Relaxed structures from a DFT study of Co on Al's site at the antiphase boundary on (111) in Al3Sc (Pm-3m)

They can include metastable forms and reference structures, such as a clean host or a free molecule. Learned potentials proposed many of the starting structures, and made any amorphous part.

A guest at one site (Al89CoSc30, net moment 1.6 μB), relaxed in r2SCAN:
120
Lattice="8.6692 -5.0052 0 0 10.0104 0 -1.3245 -0.7647 23.8138" pbc="T T T"
Sc 5.728 -3.367 1.203
Al 1.393 -0.864 1.207
Al 4.282 -0.863 1.208
Al 7.172 -0.864 1.205
Al -0.052 1.64 1.205
Sc 2.837 1.64 1.203
Al 5.727 1.64 1.205
Al 1.392 4.142 1.206
Al 4.283 4.142 1.205
Al 7.172 4.141 1.205
Sc -0.052 6.645 1.203
Al 2.837 6.646 1.207
Al 7.171 -4.199 3.578
Sc 2.841 -1.693 3.569
Al 5.729 -1.701 3.577
Al 1.398 0.809 3.58
Al 4.28 0.809 3.58
Al 7.178 0.808 3.575
Sc -0.05 3.31 3.56
Al 2.838 3.308 3.579
Sc 5.728 3.306 3.564
Al 1.391 5.816 3.577
Al 4.288 5.815 3.578
Al -0.051 8.31 3.58
Al 4.289 -2.519 5.946
Al 7.185 -2.525 5.94
Sc 5.731 -0.029 5.95
Al 1.399 2.48 5.941
Al 7.173 2.473 5.943
Al -0.047 4.982 5.937
Sc 2.843 4.989 5.95
Al 5.732 4.98 5.936
Al 1.403 7.488 5.947
Sc -0.046 -0.028 5.955
Al 2.848 -0.026 5.959
Al 4.296 2.482 5.953
Sc 5.742 -3.36 8.31
Al 1.395 -0.853 8.324
Al 7.177 -0.865 8.296
Al -0.038 1.633 8.317
Al 5.707 1.618 8.346
Sc 2.851 1.66 8.33
Al 7.189 4.148 8.306
Al 1.418 4.164 8.318
Al 4.282 4.162 8.302
Sc -0.054 6.646 8.324
Al 2.847 6.661 8.316
Al 4.34 -0.789 8.412
Sc 2.861 -1.682 10.612
Sc -0.045 3.324 10.579
Sc 5.737 3.322 10.582
Al 7.056 0.796 10.682
Al 4.298 5.824 10.723
Al 7.197 -4.182 10.771
Al 5.726 -1.661 10.751
Al 1.53 0.847 10.759
Co 4.318 0.816 10.751
Al 2.876 3.29 10.768
Al 1.399 5.824 10.777
Al -0.037 8.32 10.779
Al 2.944 0.023 13.027
Al 5.724 0.012 12.973
Al 4.362 -2.507 13.083
Al 0.051 0.03 13.101
Al 1.456 2.55 13.088
Al 7.25 2.528 13.071
Al -0.003 5.035 13.067
Al 2.91 5.022 13.103
Al 5.805 5.018 13.074
Sc 4.35 2.514 13.227
Sc 7.248 -2.482 13.271
Sc 1.471 7.526 13.28
Al 5.817 -3.313 15.543
Al 1.505 -0.789 15.539
Sc 4.39 -0.801 15.523
Al 7.271 -0.788 15.534
Al 0.059 1.703 15.541
Al 2.926 1.694 15.527
Al 5.838 1.7 15.514
Sc 1.485 4.212 15.538
Al 4.386 4.206 15.528
Sc 7.283 4.207 15.533
Al 0.034 6.701 15.548
Al 2.949 6.704 15.542
Al 7.281 -4.136 17.917
Al 2.937 -1.639 17.908
Al 5.834 -1.635 17.915
Sc 1.503 0.871 17.9
Al 4.388 0.872 17.907
Sc 7.274 0.87 17.898
Al 0.042 3.367 17.908
Al 2.945 3.371 17.912
Al 5.824 3.365 17.902
Al 1.497 5.877 17.918
Sc 4.39 5.872 17.901
Al 0.057 8.377 17.916
Al 4.396 -2.462 20.276
Sc 7.285 -2.465 20.294
Al 0.058 0.036 20.28
Al 2.956 0.036 20.275
Al 5.837 0.036 20.278
Al 1.506 2.545 20.275
Sc 4.396 2.54 20.29
Al 7.285 2.544 20.276
Al 0.063 5.042 20.275
Al 2.948 5.041 20.279
Al 5.845 5.039 20.275
Sc 1.506 7.545 20.295
Al 5.843 -3.299 22.649
Al 7.288 -0.797 22.649
Al 0.062 1.708 22.65
Al 2.954 1.707 22.648
Al 5.842 1.708 22.649
Al 4.399 4.208 22.65
Al 0.063 6.712 22.65
Al 1.509 -0.796 22.651
Sc 4.398 -0.796 22.652
Sc 1.509 4.21 22.652
Sc 7.289 4.21 22.652
Al 2.953 6.712 22.651

A guest at one site (Al89CoSc30, net moment 1.7 μB), relaxed in r2SCAN:
120
Lattice="8.6692 -5.0052 0 0 10.0104 0 -1.3245 -0.7647 23.8138" pbc="T T T"
Sc 5.718 -3.372 1.208
Al 1.385 -0.87 1.209
Al 4.273 -0.869 1.211
Al 7.165 -0.87 1.208
Al -0.061 1.635 1.209
Sc 2.829 1.634 1.206
Al 5.718 1.634 1.208
Al 1.384 4.136 1.211
Al 4.274 4.136 1.208
Al 7.165 4.137 1.21
Sc -0.062 6.638 1.208
Al 2.828 6.641 1.208
Al 7.157 -4.205 3.583
Sc 2.827 -1.704 3.568
Al 5.718 -1.711 3.583
Al 1.385 0.8 3.579
Al 4.266 0.799 3.584
Al 7.163 0.799 3.578
Sc -0.062 3.301 3.568
Al 2.825 3.295 3.584
Sc 5.715 3.3 3.567
Al 1.377 5.808 3.583
Al 4.273 5.804 3.578
Al -0.063 8.301 3.583
Al 4.277 -2.539 5.943
Al 7.164 2.469 5.944
Al -0.061 4.974 5.943
Al 5.72 4.97 5.944
Al 7.177 -2.533 5.955
Sc -0.059 -0.034 5.956
Al 2.828 -0.034 5.952
Sc 5.718 -0.035 5.952
Al 1.384 2.467 5.952
Al 4.276 2.469 5.963
Sc 2.828 4.97 5.952
Al 1.395 7.482 5.955
Sc 5.728 -3.376 8.33
Al 4.286 -0.864 8.311
Al 7.154 -0.864 8.316
Al 5.709 1.622 8.323
Al 1.395 4.144 8.311
Al 4.259 4.133 8.323
Al 7.174 4.142 8.302
Sc -0.06 6.649 8.33
Al 2.828 6.628 8.316
Al 1.362 -0.845 8.351
Al -0.051 1.603 8.351
Sc 2.81 1.623 8.356
Sc 2.857 -1.693 10.586
Sc -0.038 3.321 10.586
Sc 5.756 3.324 10.586
Al 7.186 0.827 10.735
Al 4.309 5.81 10.735
Al 7.268 -4.191 10.772
Al 5.746 -1.689 10.774
Al 4.249 0.811 10.773
Al 2.827 3.275 10.773
Al 1.411 5.821 10.774
Al 0.004 8.39 10.772
Co 1.497 0.865 11.14
Al 4.376 -2.489 13.074
Al 0.064 0.037 13.078
Al 2.93 -0.006 13.074
Al 5.809 0.019 13.092
Al 1.46 2.541 13.074
Al 7.264 2.531 13.063
Al 0.032 5.034 13.074
Al 2.921 5.022 13.092
Al 5.824 5.026 13.063
Sc 7.267 -2.481 13.277
Sc 4.355 2.515 13.256
Sc 1.485 7.534 13.277
Al 5.824 -3.308 15.548
Al 1.515 -0.787 15.545
Sc 4.393 -0.796 15.529
Al 7.283 -0.789 15.546
Al 0.075 1.706 15.545
Al 5.852 1.707 15.535
Sc 1.507 4.203 15.529
Al 4.404 4.215 15.535
Sc 7.302 4.216 15.515
Al 0.047 6.699 15.548
Al 2.958 6.703 15.546
Al 2.935 1.695 15.551
Al 7.285 -4.136 17.915
Al 2.944 -1.638 17.912
Al 5.839 -1.632 17.917
Sc 1.506 0.87 17.914
Al 4.395 0.871 17.917
Sc 7.285 0.871 17.908
Al 0.053 3.369 17.912
Al 2.952 3.371 17.917
Al 5.835 3.369 17.904
Al 1.506 5.874 17.917
Sc 4.397 5.874 17.908
Al 0.06 8.378 17.915
Al 4.397 -2.463 20.28
Sc 7.286 -2.467 20.295
Al 0.058 0.034 20.285
Al 2.956 0.034 20.281
Al 5.84 0.035 20.282
Al 1.507 2.544 20.281
Sc 4.397 2.539 20.295
Al 7.286 2.543 20.279
Al 0.065 5.04 20.28
Al 2.95 5.04 20.282
Al 5.845 5.039 20.279
Sc 1.506 7.544 20.295
Al 5.839 -3.302 22.653
Al 1.505 -0.801 22.654
Sc 4.395 -0.8 22.654
Al 7.285 -0.8 22.654
Al 0.058 1.705 22.654
Al 2.95 1.704 22.653
Al 5.839 1.703 22.654
Sc 1.505 4.207 22.654
Al 4.394 4.206 22.654
Sc 7.284 4.206 22.655
Al 0.06 6.709 22.653
Al 2.949 6.709 22.654

A guest at one site (Al89CoSc30, net moment 1.6 μB), relaxed in r2SCAN:
120
Lattice="8.6692 -5.0052 0 0 10.0104 0 -1.3245 -0.7647 23.8138" pbc="T T T"
Sc 5.722 -3.371 1.211
Al 1.388 -0.866 1.211
Al 4.279 -0.865 1.214
Al 7.168 -0.869 1.21
Al -0.058 1.634 1.214
Sc 2.833 1.636 1.214
Al 5.722 1.636 1.214
Al 1.387 4.138 1.214
Al 4.278 4.137 1.214
Al 7.166 4.138 1.214
Sc -0.059 6.641 1.208
Al 2.831 6.642 1.211
Al 7.157 -4.206 3.589
Sc 2.833 -1.696 3.565
Al 5.721 -1.701 3.578
Al 1.388 0.803 3.579
Al 4.272 0.813 3.593
Al 7.169 0.803 3.58
Sc -0.057 3.3 3.57
Al 2.835 3.298 3.591
Sc 5.719 3.304 3.574
Al 1.38 5.811 3.578
Al 4.283 5.808 3.584
Al -0.059 8.307 3.58
Al 4.28 -2.531 5.935
Al 7.17 -2.538 5.94
Al 2.839 -0.019 5.941
Sc 5.727 -0.027 5.948
Al 7.179 2.463 5.929
Al -0.048 4.967 5.946
Sc 2.83 4.985 5.932
Al 1.397 7.482 5.946
Sc -0.058 -0.034 5.951
Al 1.396 2.475 5.95
Al 4.304 2.538 6.04
Al 5.692 4.945 5.999
Sc 5.729 -3.354 8.305
Al 1.366 -0.873 8.308
Al 4.297 -0.857 8.304
Al 7.166 -0.855 8.301
Al -0.058 1.627 8.306
Sc 2.831 1.619 8.334
Al 5.697 1.683 8.292
Co 4.279 4.143 8.286
Al 7.09 4.135 8.277
Al 1.525 4.158 8.336
Sc -0.052 6.635 8.313
Al 2.861 6.578 8.3
Sc 2.846 -1.705 10.571
Sc -0.04 3.318 10.569
Sc 5.721 3.308 10.57
Al 4.248 5.742 10.567
Al 1.396 0.805 10.738
Al 7.162 0.801 10.706
Al 2.873 3.324 10.719
Al 7.174 -4.192 10.774
Al 5.735 -1.717 10.778
Al 4.294 0.806 10.78
Al 1.384 5.833 10.784
Al -0.049 8.318 10.766
Al 4.362 -2.485 13.067
Al 0.041 0.026 13.132
Al 2.923 0.013 13.084
Al 5.821 0.022 13.124
Al 1.482 2.531 13.067
Al 7.249 2.525 13.075
Al 0.028 5.027 13.076
Al 2.94 5.037 13.077
Al 5.802 5.027 13.058
Sc 7.263 -2.483 13.279
Sc 4.368 2.522 13.28
Sc 1.474 7.536 13.284
Sc 4.39 -0.801 15.548
Sc 1.507 4.205 15.535
Al 4.393 4.212 15.548
Sc 7.278 4.204 15.546
Al 2.954 6.706 15.55
Al 5.82 -3.312 15.552
Al 1.501 -0.792 15.554
Al 7.284 -0.795 15.551
Al 0.065 1.7 15.55
Al 2.932 1.693 15.557
Al 5.841 1.699 15.551
Al 0.04 6.697 15.554
Al 7.282 -4.135 17.927
Al 2.938 -1.64 17.922
Al 5.841 -1.635 17.927
Sc 1.503 0.868 17.916
Al 4.393 0.87 17.928
Sc 7.283 0.869 17.914
Al 0.05 3.366 17.92
Al 2.95 3.37 17.925
Al 5.827 3.365 17.922
Al 1.503 5.874 17.925
Sc 4.394 5.874 17.913
Al 0.059 8.376 17.928
Al 4.396 -2.463 20.287
Sc 7.287 -2.467 20.304
Al 0.058 0.033 20.291
Al 2.954 0.033 20.288
Al 5.838 0.034 20.29
Al 1.507 2.542 20.287
Sc 4.395 2.538 20.305
Al 7.287 2.541 20.287
Al 0.066 5.039 20.286
Al 2.948 5.039 20.289
Al 5.844 5.039 20.287
Sc 1.507 7.543 20.304
Al 5.841 -3.301 22.658
Al 1.506 -0.799 22.66
Sc 4.397 -0.798 22.66
Al 7.286 -0.8 22.658
Al 0.061 1.704 22.66
Al 2.951 1.704 22.66
Al 5.84 1.704 22.66
Sc 1.506 4.206 22.659
Al 4.396 4.205 22.66
Sc 7.285 4.206 22.659
Al 0.061 6.709 22.657
Al 2.951 6.71 22.659

A guest at one site (Al89CoSc30, net moment 1.6 μB), relaxed in r2SCAN:
120
Lattice="8.6692 -5.0052 0 0 10.0104 0 -1.3245 -0.7647 23.8138" pbc="T T T"
Al 8.562 -3.463 1.213
Sc 5.703 -3.352 1.206
Al 4.266 -0.852 1.202
Al 7.163 -0.865 1.2
Sc 2.826 1.638 1.199
Al 5.761 1.734 1.188
Al 1.387 4.128 1.2
Al 4.348 4.135 1.194
Co 7.162 4.139 1.197
Sc -0.049 6.628 1.192
Al 2.827 6.644 1.2
Al 1.305 9.151 1.206
Al 7.167 -4.241 3.499
Sc 2.821 -1.692 3.546
Sc -0.062 3.305 3.544
Al -0.11 8.358 3.47
Al 5.719 -1.71 3.57
Al 1.394 0.813 3.569
Al 4.273 0.812 3.559
Al 7.166 0.814 3.556
Al 2.826 3.307 3.56
Sc 5.705 3.312 3.56
Al 1.369 5.824 3.567
Al 4.273 5.817 3.563
Al 4.269 -2.524 5.923
Al 7.172 -2.53 5.915
Sc -0.062 -0.028 5.927
Al 2.828 -0.028 5.919
Sc 5.721 -0.028 5.931
Al 1.38 2.477 5.92
Al 4.28 2.481 5.926
Al 7.167 2.479 5.907
Al -0.06 4.974 5.922
Sc 2.826 4.983 5.933
Al 5.721 4.982 5.912
Al 1.385 7.491 5.914
Sc 5.723 -3.363 8.297
Al 1.38 -0.858 8.291
Al 4.292 -0.852 8.292
Al 7.162 -0.859 8.291
Al -0.06 1.636 8.292
Sc 2.832 1.644 8.301
Al 5.719 1.635 8.291
Al 4.267 4.149 8.293
Al 1.4 4.155 8.292
Al 7.18 4.154 8.288
Al 2.828 6.645 8.291
Sc -0.059 6.651 8.295
Sc 2.848 -1.683 10.571
Sc -0.041 3.32 10.57
Sc 5.738 3.32 10.568
Al 1.394 0.812 10.712
Al 7.174 0.812 10.713
Al 4.283 5.818 10.715
Al 7.186 -4.182 10.771
Al 5.744 -1.687 10.772
Al 4.294 0.823 10.773
Al 2.854 3.32 10.774
Al 1.404 5.828 10.771
Al -0.036 8.324 10.77
Al 4.368 -2.475 13.077
Al 0.046 0.032 13.13
Al 2.925 0.024 13.077
Al 5.826 0.032 13.135
Al 1.478 2.529 13.076
Al 7.257 2.529 13.076
Al 0.035 5.029 13.077
Al 2.936 5.037 13.134
Al 5.814 5.029 13.076
Sc 7.261 -2.475 13.281
Sc 4.372 2.53 13.283
Sc 1.482 7.534 13.28
Sc 4.388 -0.799 15.549
Sc 1.498 4.206 15.549
Sc 7.278 4.206 15.548
Al 5.82 -3.309 15.56
Al 1.501 -0.792 15.555
Al 7.28 -0.79 15.556
Al 0.061 1.703 15.555
Al 2.93 1.696 15.56
Al 5.84 1.702 15.557
Al 4.391 4.214 15.558
Al 0.04 6.701 15.559
Al 2.951 6.707 15.556
Al 7.28 -4.133 17.932
Al 2.937 -1.639 17.925
Al 5.834 -1.632 17.933
Sc 1.501 0.87 17.915
Al 4.39 0.871 17.933
Sc 7.28 0.87 17.919
Al 0.046 3.367 17.924
Al 2.947 3.372 17.933
Al 5.826 3.366 17.928
Al 1.502 5.873 17.933
Sc 4.391 5.874 17.92
Al 0.059 8.376 17.93
Al 4.393 -2.459 20.286
Sc 7.28 -2.465 20.307
Al 0.058 0.035 20.289
Al 2.954 0.035 20.288
Al 5.835 0.042 20.3
Al 1.505 2.543 20.289
Sc 4.394 2.541 20.312
Al 7.281 2.538 20.295
Al 0.066 5.037 20.286
Al 2.954 5.036 20.302
Al 5.836 5.038 20.299
Sc 1.506 7.54 20.305
Al 2.937 1.699 22.648
Sc 7.293 4.204 22.642
Al 5.835 -3.307 22.66
Al 1.502 -0.802 22.661
Sc 4.39 -0.795 22.661
Al 7.279 -0.79 22.651
Al 0.051 1.701 22.662
Al 5.828 1.749 22.721
Sc 1.507 4.202 22.658
Al 4.439 4.159 22.75
Al 0.06 6.707 22.654
Al 2.955 6.7 22.654

A guest at one site (Al89CoSc30, net moment 1.6 μB), relaxed in r2SCAN:
120
Lattice="8.6692 -5.0052 0 0 10.0104 0 -1.3245 -0.7647 23.8138" pbc="T T T"
Sc 5.731 -3.34 1.202
Al 1.378 -0.867 1.196
Al 4.271 -0.853 1.197
Al 7.168 -0.84 1.198
Sc 2.813 1.634 1.189
Al -0.062 1.651 1.197
Al 5.672 1.747 1.185
Al 7.084 4.147 1.192
Al 1.461 4.158 1.203
Co 4.274 4.152 1.194
Al 2.871 6.559 1.209
Sc -0.062 6.654 1.195
Sc 2.824 -1.689 3.54
Sc -0.058 3.326 3.542
Al 2.872 3.364 3.467
Al 4.266 5.781 3.493
Al 7.16 -4.182 3.562
Al 5.713 -1.697 3.566
Al 1.394 0.83 3.56
Al 4.266 0.825 3.555
Al 7.159 0.824 3.551
Sc 5.727 3.323 3.557
Al 1.369 5.83 3.567
Al -0.064 8.324 3.555
Al 4.272 -2.523 5.907
Al 7.177 -2.508 5.924
Sc -0.06 -0.011 5.93
Al 2.828 -0.02 5.918
Sc 5.714 -0.016 5.928
Al 1.389 2.493 5.905
Al 4.276 2.495 5.908
Al 7.164 2.488 5.918
Al -0.061 4.988 5.915
Sc 2.828 4.99 5.923
Al 5.715 4.994 5.909
Al 1.395 7.5 5.922
Sc 5.718 -3.351 8.293
Al 1.379 -0.844 8.291
Al 4.285 -0.842 8.284
Al 7.155 -0.847 8.291
Al 5.717 1.647 8.287
Al -0.061 1.652 8.287
Sc 2.83 1.657 8.29
Al 1.397 4.165 8.284
Al 4.265 4.16 8.287
Al 7.179 4.167 8.287
Sc -0.061 6.661 8.298
Al 2.826 6.653 8.289
Sc 2.846 -1.673 10.567
Sc -0.044 3.333 10.567
Sc 5.736 3.332 10.564
Al 1.392 0.825 10.708
Al 7.171 0.824 10.712
Al 4.281 5.829 10.709
Al 7.183 -4.171 10.768
Al 5.741 -1.675 10.768
Al 4.292 0.834 10.767
Al 2.851 3.331 10.767
Al 1.403 5.839 10.767
Al -0.038 8.338 10.771
Al 4.366 -2.465 13.073
Al 0.045 0.043 13.131
Al 2.923 0.033 13.073
Al 5.825 0.042 13.13
Al 1.476 2.54 13.071
Al 7.256 2.542 13.073
Al 0.034 5.038 13.073
Al 2.936 5.048 13.129
Al 5.814 5.039 13.073
Sc 7.26 -2.466 13.277
Sc 4.37 2.54 13.276
Sc 1.48 7.545 13.276
Sc 4.388 -0.788 15.545
Sc 1.498 4.216 15.544
Sc 7.278 4.216 15.546
Al 5.819 -3.3 15.556
Al 1.501 -0.78 15.552
Al 7.28 -0.781 15.551
Al 0.061 1.711 15.552
Al 2.93 1.707 15.556
Al 5.84 1.713 15.552
Al 4.39 4.225 15.553
Al 0.04 6.711 15.554
Al 2.951 6.718 15.552
Al 7.279 -4.127 17.929
Al 2.937 -1.626 17.923
Al 5.836 -1.624 17.926
Sc 1.502 0.881 17.915
Al 4.39 0.882 17.928
Sc 7.28 0.88 17.911
Al 0.045 3.377 17.922
Al 2.947 3.382 17.929
Al 5.826 3.378 17.925
Al 1.5 5.887 17.928
Sc 4.39 5.885 17.916
Al 0.058 8.388 17.926
Sc 7.28 -2.459 20.301
Al 4.393 -2.448 20.282
Al 0.05 0.042 20.285
Al 5.831 0.045 20.287
Al 2.95 0.053 20.294
Al 1.504 2.548 20.291
Sc 4.39 2.552 20.308
Al 7.281 2.554 20.286
Al 2.949 5.049 20.298
Al 5.832 5.047 20.294
Al 0.058 5.051 20.282
Sc 1.506 7.556 20.303
Al 5.827 -3.299 22.649
Al 1.504 -0.779 22.647
Al 5.845 1.71 22.645
Sc 1.489 4.216 22.638
Sc 4.392 -0.783 22.658
Al 7.281 -0.79 22.657
Al 0.054 1.713 22.65
Al 2.954 1.761 22.718
Al 4.344 4.171 22.746
Sc 7.275 4.213 22.655
Al 0.062 6.718 22.658
Al 2.947 6.716 22.657
